Relaxed structures: C2/m NbTe2(20-1) on P-6m2 WC(11-20)

3 cells of NbTe2(20-1) on 8 of WC(11-20), with [010] along [0001]; the film is strained by +3.4% and +2.7% in the plane and −2.1% along its normal. The learned potential PET-MAD placed the film on the substrate, for up to three pairs of terminations. DFT then relaxed up to 6 Å on each side of the interface, with the rest of the substrate held and the rest of the film rigid, and the same atoms of each slab alone.

The interface (64 C, 18 Nb, 36 Te and 64 W atoms), relaxed in r2SCAN+rVV10:
182
Lattice="-11.3315 0 0 -5.6658 -10.0629 0 0 0 35.84" pbc="T T F"
W -14.165 -7.64 6.545
W -11.332 -7.64 6.545
W -8.499 -7.64 6.545
W -5.666 -7.64 6.545
W -11.332 -2.609 6.545
W -8.499 -2.609 6.545
W -5.666 -2.609 6.545
W -2.833 -2.609 6.545
C -15.58 -9.102 6.578
C -12.747 -9.102 6.578
C -9.914 -9.102 6.578
C -7.081 -9.102 6.578
C -12.747 -4.07 6.578
C -9.914 -4.07 6.578
C -7.081 -4.07 6.578
C -4.248 -4.07 6.578
W -14.164 -10.057 7.842
W -11.331 -10.057 7.842
W -8.498 -10.057 7.842
W -5.665 -10.057 7.842
W -11.331 -5.025 7.842
W -8.498 -5.025 7.842
W -5.665 -5.025 7.842
W -2.832 -5.025 7.842
C -12.749 -6.698 7.873
C -9.916 -6.698 7.873
C -7.083 -6.698 7.873
C -4.25 -6.698 7.873
C -9.916 -1.667 7.873
C -7.083 -1.667 7.873
C -4.25 -1.667 7.873
C -1.417 -1.667 7.873
C -15.583 -9.227 9.343
C -12.75 -9.227 9.343
C -9.917 -9.227 9.343
C -7.084 -9.227 9.343
W -14.164 -7.537 9.343
W -11.332 -7.537 9.343
W -8.499 -7.537 9.343
W -5.666 -7.537 9.343
C -12.75 -4.196 9.343
C -9.917 -4.196 9.343
C -7.084 -4.196 9.343
C -4.251 -4.196 9.343
W -11.332 -2.506 9.343
W -8.499 -2.506 9.343
W -5.666 -2.506 9.343
W -2.833 -2.506 9.343
C -12.75 -6.712 10.792
C -9.917 -6.712 10.792
C -7.084 -6.712 10.792
C -4.252 -6.712 10.792
W -14.163 -5.032 10.787
W -11.331 -5.032 10.787
W -8.498 -5.032 10.787
W -5.665 -5.032 10.787
C -9.917 -1.681 10.792
C -7.084 -1.681 10.792
C -4.252 -1.681 10.792
C -1.419 -1.681 10.792
W -8.498 0 10.787
W -5.665 0 10.787
W -2.832 0 10.787
W 0.001 0 10.787
C -15.582 -9.217 12.227
C -12.744 -9.219 12.231
C -9.915 -9.218 12.238
C -7.086 -9.219 12.232
W -14.165 -7.546 12.238
W -11.332 -7.545 12.244
W -8.5 -7.546 12.245
W -5.667 -7.546 12.238
C -12.749 -4.191 12.242
C -9.915 -4.192 12.242
C -7.081 -4.192 12.244
C -4.25 -4.19 12.24
W -11.332 -2.518 12.247
W -8.5 -2.518 12.248
W -5.667 -2.517 12.247
W -2.833 -2.517 12.247
W -11.331 -10.051 13.686
W -8.499 -10.051 13.683
W -5.663 -10.061 13.676
C -12.748 -6.701 13.683
C -9.915 -6.698 13.694
C -7.085 -6.7 13.685
C -4.251 -6.706 13.674
W -11.331 -5.029 13.694
W -8.498 -5.028 13.694
W -5.666 -5.027 13.698
W -2.835 -5.028 13.694
C -9.916 -1.677 13.693
C -7.083 -1.673 13.693
C -4.249 -1.67 13.692
C -1.414 -1.674 13.694
W -8.5 0.001 13.674
C -15.581 -9.233 15.142
C -12.736 -9.22 15.147
W -14.168 -7.549 15.135
W -5.667 -7.546 15.14
C -9.915 -9.216 15.171
C -7.096 -9.221 15.152
W -11.337 -7.538 15.165
W -8.493 -7.535 15.168
C -12.748 -4.181 15.179
C -9.915 -4.182 15.184
C -7.08 -4.181 15.188
C -4.252 -4.181 15.172
W -11.334 -2.505 15.167
W -8.496 -2.501 15.168
W -5.663 -2.496 15.159
W -2.837 -2.498 15.157
C -4.261 -6.581 16.32
C -12.778 -6.583 16.385
C -9.911 -6.579 16.431
C -7.055 -6.573 16.39
C -9.915 -1.508 16.432
C -7.082 -1.52 16.422
C -4.251 -1.537 16.401
C -1.418 -1.523 16.423
W -11.347 -0.06 16.537
W -8.484 -0.054 16.533
W -2.838 -0.049 16.55
W -14.162 -5.066 16.564
W -11.328 -5.105 16.572
W -8.502 -5.1 16.579
W -5.67 -5.053 16.581
W -5.661 -0.049 16.552
Te -9.95 -3.41 18.697
Te -2.301 -3.283 18.769
Te -4.157 -6.29 18.872
Te -6.08 -3.206 18.899
Te -9.838 -9.817 19.128
Te -11.753 -6.286 19.105
Te -7.994 -6.202 19.171
Te -13.765 -9.769 19.262
Te -6.047 -9.767 19.277
Nb -11.728 -2.461 20.635
Nb -8.246 -2.432 20.636
Nb -4.042 -2.451 20.682
Nb -15.556 -8.148 20.846
Nb -11.96 -8.246 20.854
Nb -7.781 -8.199 20.868
Nb -5.854 -5.353 20.851
Nb -13.733 -5.281 20.87
Nb -10.02 -5.146 20.973
Te -6.143 -0.917 21.992
Te -9.92 -0.799 22.148
Te -2.285 -0.817 22.119
Te -9.891 -7.545 22.606
Te -7.958 -4.231 22.621
Te -11.85 -4.195 22.747
Te -13.69 -7.429 22.775
Te -6.055 -7.393 22.8
Te -4.193 -4.185 22.753
Te -13.674 -9.961 25.473
Te -9.897 -9.961 25.473
Te -6.12 -9.961 25.473
Te -9.895 -3.037 25.527
Te -6.118 -3.037 25.527
Te -2.34 -3.037 25.527
Te -11.785 -6.54 26.007
Te -8.008 -6.54 26.007
Te -4.231 -6.54 26.007
Nb -15.564 -9.218 27.33
Nb -11.787 -9.218 27.33
Nb -8.01 -9.218 27.33
Nb -13.668 -4.93 27.422
Nb -9.891 -4.93 27.422
Nb -6.114 -4.93 27.422
Nb -11.786 -2.048 27.397
Nb -8.009 -2.048 27.397
Nb -4.232 -2.048 27.397
Te -13.674 -7.609 28.759
Te -9.897 -7.609 28.759
Te -6.119 -7.609 28.759
Te -11.782 -4.205 29.299
Te -8.005 -4.205 29.299
Te -4.228 -4.205 29.299
Te -9.898 -1.013 29.271
Te -6.121 -1.013 29.271
Te -2.343 -1.013 29.271

The strained slab of C2/m NbTe2(20-1) alone (18 Nb and 36 Te atoms), relaxed in r2SCAN+rVV10:
54
Lattice="-11.3315 0 0 -5.6658 -10.0629 0 0 0 24" pbc="T T F"
Te -7.995 -6.315 6.847
Te -4.234 -6.317 6.837
Te -9.9 -3.156 6.786
Te -6.123 -3.161 6.777
Te -2.359 -3.162 6.776
Te -11.784 -6.306 6.872
Te -13.666 -9.791 7.384
Te -9.89 -9.793 7.384
Te -6.117 -9.79 7.38
Nb -13.729 -5.273 8.742
Nb -9.855 -5.276 8.743
Nb -6.105 -5.277 8.745
Nb -11.804 -2.419 8.674
Nb -8.001 -2.421 8.678
Nb -4.241 -2.422 8.681
Nb -15.566 -8.175 8.792
Nb -11.781 -8.177 8.793
Nb -7.997 -8.174 8.794
Te -9.903 -0.808 10.096
Te -6.124 -0.815 10.102
Te -2.344 -0.808 10.102
Te -11.79 -4.288 10.587
Te -8.005 -4.279 10.613
Te -4.24 -4.279 10.623
Te -13.676 -7.409 10.657
Te -9.889 -7.407 10.658
Te -6.114 -7.406 10.665
Te -13.666 -9.927 13.363
Te -9.889 -9.927 13.363
Te -6.111 -9.927 13.363
Te -9.886 -3.004 13.418
Te -6.109 -3.004 13.418
Te -2.332 -3.004 13.418
Te -11.777 -6.506 13.898
Te -8 -6.506 13.898
Te -4.222 -6.506 13.898
Nb -15.556 -9.184 15.22
Nb -11.779 -9.184 15.22
Nb -8.001 -9.184 15.22
Nb -13.659 -4.896 15.312
Nb -9.882 -4.896 15.312
Nb -6.105 -4.896 15.312
Nb -11.778 -2.014 15.287
Nb -8.001 -2.014 15.287
Nb -4.223 -2.014 15.287
Te -13.665 -7.575 16.649
Te -9.888 -7.575 16.649
Te -6.111 -7.575 16.649
Te -11.774 -4.171 17.189
Te -7.996 -4.171 17.189
Te -4.219 -4.171 17.189
Te -9.889 -0.98 17.161
Te -6.112 -0.98 17.161
Te -2.335 -0.98 17.161
